Cs2Cd2SPo2 (C2/m)

The starting structure is a guess, made by putting other elements into another crystal's structure, with its cell estimated from like compounds, by learned potentials and a fit to DFT's volumes.

How was it computed?
The geometry is from HSE06 (our DFT code, 600 eV cutoff) under symmetry constraints. Single-point runs followed with r2SCAN+SOC (our DFT code). Values from r2SCAN (our DFT code) follow a separate relaxation.

Computing times, on virtual CPUs of a shared AMD EPYC server
Method | k-points | One run
HSE06 (our DFT code) | 3×3×3 | 71 s on 2 CPUs
r2SCAN (our DFT code) | 6×6×6 | 94 s on 2 CPUs
mBEEF (VASP) | 6×6×6 | not given
r2SCAN+SOC (our DFT code) | 6×6×6 | 83 s on 6 CPUs
B1WC (VASP) | 3×3×3 | not given
One run is the wall time to compute the 7-atom cell from scratch, at fixed geometry with those k-points, plus any analysis of its bands, orbitals and charges, which differs between methods. Semilocal runs correct the energies, forces and stresses of HSE06 (our DFT code) for a coarse k-mesh, and a single run's time leaves them out.

The formation energy's elemental references include the S8 molecule. Spin-orbit coupling splits the 6p bands of Po by 2 eV or more, so the gaps, masses and densities of states of a method without it are rough. The HSE06 k-mesh is coarse, which can put its gap about 0.05 eV off.

Where are the atoms?
The crystal is monoclinic (C2/m). Its primitive cell in extended XYZ format, in Å:
7
Lattice="0 -4.7802 0 3.9828 2.3901 6.3826 -5.2329 2.3901 6.4115" pbc="T T T"
S 0 0 0
Cd -2.091 0 10.434
Cd 0.84 0 2.36
Cs 1.608 0 7.087
Cs -2.858 0 5.707
Po 0.118 -2.39 3.964
Po -1.368 2.39 8.83

What is known of its stability?
At 0 K, HSE06 finds no imaginary vibration at the zone centre.

What does the calculation predict?
Band gap (eV): HSE06 gives 1.74, r2SCAN gives 1.47, r2SCAN+SOC gives 0.93
Formation energy (eV/atom): HSE06 gives −0.872, r2SCAN gives −0.918
Volume per atom (Å³): HSE06 gives 40.25, r2SCAN gives 39.96
Harmonic-mean electron mass (m_e): r2SCAN gives 0.183, r2SCAN+SOC gives 0.159

In HSE06 the gap is direct. The machine-learned potential PET-MAD-S 1.6+D3(BJ) has no result, as it shrinks the cell's volume by over 3%, and such a cell with this element isn't given.